Computed properties of BaRaN4 (C2)

BaRaN4 was modelled from RaN2 (C2/c; itself a constructed crystal) by making a 1 + 1 superlattice of Ra and Ba (001) planes.

We optimised the atoms and lattice with plane-wave r2SCAN in VASP, keeping the symmetry. We then ran the hybrid HSE06 (VASP) on the result. For comparison we relaxed it with PBEsol (VASP) and the machine-learned potential PET-MAD-S 1.6.

Computing times, on virtual CPUs of a shared Intel Xeon server
Method | k-points | One run
r2SCAN (VASP) | 9×9×5 | 4.7 min on 2 CPUs
PBEsol (VASP) | 9×9×5 | 2.9 min on 2 CPUs
LAK (VASP) | 9×9×5 | 8.5 min on 1 CPU
mBEEF (VASP) | 9×9×5 | 13 min on 1 CPU
HSE06 (VASP) | 8×8×6 | 16 min on 16 CPUs
PET-MAD-S 1.6 | n/a | under 1 s on 1 CPU
One run is the wall time to compute the 6-atom cell from scratch, at fixed geometry with those k-points, plus any analysis of its bands, orbitals and charges, which differs between methods. HSE06 (VASP) takes its exact exchange from every second k-point along each axis.

HSE06 tends to make a metal's bands too wide and its moments too large, so a GGA is often nearer to measurement. The density of states is a broadened average over interpolated bands, and can be 20% or more from the value at the Fermi level itself.

Property | r2SCAN | HSE06 | PBEsol | PET-MAD-S 1.6
Formation energy (eV/atom) | −0.623 | n/a | −0.622 | −0.600
Volume per atom (Å³) | 19.27 | n/a | 18.54 | 19.60
Bulk modulus (GPa) | n/a | n/a | n/a | 43
Density of states within 0.4 eV of E_F (states/eV per atom) | 0.55 | 0.36 | 0.53 | n/a

It has no band gap in r2SCAN, and the states at the Fermi level are mainly N p. It has none in HSE06 either.

At 0 K, PET-MAD-S 1.6 finds no imaginary vibration in a supercell of 24 atoms.

Monoclinic, C2 (No. 5), with a = 7.252 Å, b = 4.453 Å, c = 7.409 Å, β = 104.9°
N 4c (0.205, 0.353, 0.214), 4c (0.299, 0.146, 0.302)
Ba 2b (0, 0.205, 1/2)
Ra 2a (0, 0.798, 0)